Relaxed crystal structures

Ca3IrO6 (P21/c), relaxed in HSE06:
{"group": "P2_1/n", "cell": {"a": 5.523, "b": 5.794, "c": 7.979, "beta": 89.88}, "sites": [["Ir", "2a", 0, 0, 0], ["Ca", "2d", 0, 0, 0.5], ["Ca", "4e", 0.9826, 0.559, 0.2548], ["O", "4e", 0.1138, 0.9478, 0.2244], ["O", "4e", 0.719, 0.8221, 0.051], ["O", "4e", 0.8308, 0.2737, 0.0697]]}

Ca7Ru2O12 (R32), relaxed in HSE06:
{"group": "R32", "cell": {"a": 9.236, "c": 11.112}, "sites": [["Ca", "3a", 0, 0, 0], ["Ca", "9d", 0.3595, 0, 0], ["Ca", "9e", 0.6576, 0, 0.5], ["Ru", "6c", 0, 0, 0.2573], ["O", "18f", 0.1882, 0.034, 0.8523], ["O", "18f", 0.8102, 0.9681, 0.6556]]}

LiCa3RuO6 (R-3c), relaxed in HSE06:
{"group": "R-3c", "cell": {"a": 9.218, "c": 10.688}, "sites": [["Li", "6a", 0, 0, 0.25], ["Ru", "6b", 0, 0, 0], ["Ca", "18e", 0.3548, 0, 0.25], ["O", "36f", 0.1831, 0.0285, 0.1053]]}

Ca2CoO4 (P21/c), relaxed in HSE06:
{"group": "P2_1/n", "cell": {"a": 5.679, "b": 6.907, "c": 9.443, "beta": 96.8}, "sites": [["Ca", "4e", 0.2806, 0.3507, 0.5643], ["Ca", "4e", 0.292, 1.0022, 0.2974], ["Co", "4e", 0.2239, 0.7808, 0.5828], ["O", "4e", 0.2894, 0.0216, 0.5505], ["O", "4e", 0.0126, 0.7594, 0.7075], ["O", "4e", 0.4989, 0.6555, 0.6342], ["O", "4e", 0.1253, 0.6565, 0.4205]]}

CaV2TcO8 (C2/m), relaxed in HSE06:
{"group": "C2/m", "cell": {"a": 8.623, "b": 5.642, "c": 6.85, "beta": 89.42}, "sites": [["Ca", "2a", 0, 0, 0], ["Tc", "2c", 0, 0, 0.5], ["V", "4i", 0.3573, 0, 0.7259], ["O", "4i", 0.2239, 0, 0.5495], ["O", "4i", 0.2712, 0, 0.9369], ["O", "8j", 0.0296, 0.2406, 0.2889]]}

CaV6Tc4O24 (R-3), relaxed in HSE06:
{"group": "R-3", "cell": {"a": 9.081, "c": 22.449}, "sites": [["Ca", "3a", 0, 0, 0], ["Tc", "6c", 0, 0, 0.1403], ["Tc", "6c", 0, 0, 0.6384], ["V", "18f", 0.2845, 0.0017, 0.2505], ["O", "18f", 0.1739, 0.9899, 0.1885], ["O", "18f", 0.0276, 0.8374, 0.6897], ["O", "18f", 0.1764, 0.1584, 0.0828], ["O", "18f", 0.8434, 0.8069, 0.5901]]}

CaV6Re4O24 (R-3), relaxed in HSE06:
{"group": "R-3", "cell": {"a": 9.109, "c": 22.493}, "sites": [["Ca", "3a", 0, 0, 0], ["Re", "6c", 0, 0, 0.1402], ["Re", "6c", 0, 0, 0.6386], ["V", "18f", 0.284, 0.0018, 0.2504], ["O", "18f", 0.1718, 0.9877, 0.1886], ["O", "18f", 0.0257, 0.8377, 0.6897], ["O", "18f", 0.1775, 0.1568, 0.0828], ["O", "18f", 0.842, 0.8073, 0.5909]]}

V2TcO7 (Pa-3), relaxed in HSE06:
{"group": "Pa-3", "cell": {"a": 8.617}, "sites": [["Tc", "4a", 0, 0, 0], ["V", "8c", 0.3826, 0.3826, 0.3826], ["O", "4b", 0.5, 0.5, 0.5], ["O", "24d", 0.4059, 0.4371, 0.1977]]}

V2ReO7 (Pa-3), relaxed in HSE06:
{"group": "Pa-3", "cell": {"a": 8.637}, "sites": [["Re", "4a", 0, 0, 0], ["V", "8c", 0.3829, 0.3829, 0.3829], ["O", "4b", 0.5, 0.5, 0.5], ["O", "24d", 0.4083, 0.4373, 0.1978]]}

V5Re5O24 (C2), relaxed in HSE06:
{"group": "C2", "cell": {"a": 15.779, "b": 9.106, "c": 9.38, "beta": 124.37}, "sites": [["Re", "4c", 0.8905, -0.0106, 0.6695], ["Re", "4c", 0.6111, 0, 0.8193], ["Re", "2a", 0, 0.2791, 0], ["V", "2b", 0, 0.2138, 0.5], ["V", "4c", 0.1398, 0.8553, 0.0014], ["V", "4c", 0.3601, 0.1321, 0.5053], ["O", "4c", 0.9233, 0.1704, 0.8196], ["O", "4c", 0.0352, 0.9353, 0.8264], ["O", "4c", 0.8629, 0.8846, 0.8226], ["O", "4c", 0.574, 0.8224, 0.6762], ["O", "4c", 0.4646, 0.0554, 0.68], ["O", "4c", 0.6364, 0.1045, 0.6709], ["O", "4c", 0.9239, 0.1082, 0.5351], ["O", "4c", 0.8619, 0.8183, 0.5349], ["O", "4c", 0.7475, 0.0538, 0.5298], ["O", "4c", 0.5802, 0.8849, 0.9698], ["O", "4c", 0.6388, 0.1723, 0.9626], ["O", "4c", 0.7529, 0.9378, 0.963]]}

V5Tc5O24 (C2), relaxed in HSE06:
{"group": "C2", "cell": {"a": 15.722, "b": 9.094, "c": 9.367, "beta": 124.34}, "sites": [["Tc", "4c", 0.8918, 0.9894, 0.6695], ["Tc", "4c", 0.6107, 1.0026, 0.8174], ["Tc", "2a", 0, 0.283, 0], ["V", "2b", 0, 0.2148, 0.5], ["V", "4c", 0.1401, 0.8566, 1.0011], ["V", "4c", 0.3595, 0.134, 0.5051], ["O", "4c", 0.9257, 0.1764, 0.8223], ["O", "4c", 0.037, 0.937, 0.8248], ["O", "4c", 0.865, 0.8858, 0.8258], ["O", "4c", 0.5735, 0.8233, 0.6759], ["O", "4c", 0.4628, 0.0566, 0.68], ["O", "4c", 0.6354, 0.108, 0.6697], ["O", "4c", 0.923, 0.1086, 0.532], ["O", "4c", 0.86, 0.82, 0.5326], ["O", "4c", 0.7482, 0.0566, 0.531], ["O", "4c", 0.5806, 0.8885, 0.9761], ["O", "4c", 0.6395, 0.1738, 0.9635], ["O", "4c", 0.7521, 0.9383, 0.9628]]}

V5Tc5O24 (P21212), relaxed in HSE06:
{"group": "P2_12_12", "cell": {"a": 9.216, "b": 12.616, "c": 9.125}, "sites": [["Tc", "4c", 0.2046, 0.3774, 0.0058], ["Tc", "4c", 0.2784, 0.6186, 0.4928], ["Tc", "2a", 0, 0, 0.2178], ["V", "2b", 0, 0.5, 0.7219], ["V", "4c", 0.8612, 0.3565, 0.1413], ["V", "4c", 0.6336, 0.6451, 0.3571], ["O", "4c", 0.8331, 0.1437, 0.8266], ["O", "4c", 0.6592, 0.8598, 0.6733], ["O", "4c", 0.8831, 0.0692, 0.1106], ["O", "4c", 0.6198, 0.9337, 0.3842], ["O", "4c", 0.7516, 0.264, 0.0665], ["O", "4c", 0.7383, 0.7396, 0.4369], ["O", "4c", 0.0905, 0.4124, 0.8308], ["O", "4c", 0.4093, 0.5886, 0.6759], ["O", "4c", 0.8229, 0.4757, 0.0711], ["O", "4c", 0.6789, 0.5274, 0.4313], ["O", "4c", 0.039, 0.3262, 0.1073], ["O", "4c", 0.4545, 0.6665, 0.3906]]}

V5Tc5O24 (P1), relaxed in HSE06:
{"group": "P1", "cell": {"a": 8.976, "b": 9.069, "c": 9.362, "alpha": 90.79, "beta": 118.59, "gamma": 119.06}, "sites": [["V", "1a", 0, 0, 0], ["V", "1a", 0.0017, 0.7696, 0.4968], ["V", "1a", 0.0638, 0.6779, 0.1667], ["V", "1a", 0.2712, 0.5532, 0.9955], ["V", "1a", 0.4879, 0.8659, 0.8256], ["Tc", "1a", 0.0635, 0.1604, 0.6747], ["Tc", "1a", 0.2646, 0.487, 0.4891], ["Tc", "1a", 0.4909, 0.3856, 0.3118], ["Tc", "1a", 0.5526, 0.0504, 0.4967], ["Tc", "1a", 0.572, 0.28, 0.9948], ["O", "1a", 0.0141, 0.0297, 0.8272], ["O", "1a", 0.026, 0.8295, 0.0495], ["O", "1a", 0.0315, 0.7515, 0.3276], ["O", "1a", 0.0971, 0.4973, 0.3023], ["O", "1a", 0.1135, 0.2956, 0.5225], ["O", "1a", 0.1175, 0.5836, 0.0429], ["O", "1a", 0.129, 0.3739, 0.823], ["O", "1a", 0.1974, 0.1886, 0.1708], ["O", "1a", 0.2004, 0.7904, 0.6711], ["O", "1a", 0.3519, 0.2459, 0.8108], ["O", "1a", 0.3642, 0.8499, 0.3288], ["O", "1a", 0.4163, 0.7353, 0.9644], ["O", "1a", 0.4243, 0.6539, 0.6829], ["O", "1a", 0.4313, 0.5253, 0.1652], ["O", "1a", 0.4382, 0.4748, 0.4589], ["O", "1a", 0.5273, 0.0103, 0.6662], ["O", "1a", 0.5431, 0.2895, 0.1674], ["O", "1a", 0.5491, 0.2375, 0.4612], ["O", "1a", 0.5705, 0.0928, 0.9696], ["O", "1a", 0.7715, 0.4866, 0.0289], ["O", "1a", 0.7738, 0.9547, 0.9534], ["O", "1a", 0.7794, 0.0898, 0.5297], ["O", "1a", 0.7828, 0.5816, 0.4505], ["O", "1a", 0.9987, 0.9524, 0.5316]]}
